Relaxed crystal structures

Ba3Ti2O7 (I4/mmm), relaxed in HSE06:
{"group": "I4/mmm", "cell": {"a": 3.991, "c": 21.281}, "sites": [["Ba", "2a", 0, 0, 0], ["Ba", "4e", 0, 0, 0.1828], ["Ti", "4e", 0, 0, 0.405], ["O", "2b", 0, 0, 0.5], ["O", "4e", 0, 0, 0.3148], ["O", "8g", 0, 0.5, 0.0945]]}

BaTa2O6 (P-31m), relaxed in r2SCAN0:
{"group": "P-31m", "cell": {"a": 5.328, "c": 5.678}, "sites": [["Ba", "1a", 0, 0, 0], ["Ta", "2d", "1/3", "2/3", 0.5], ["O", "6k", 0.3947, 0, 0.3049]]}
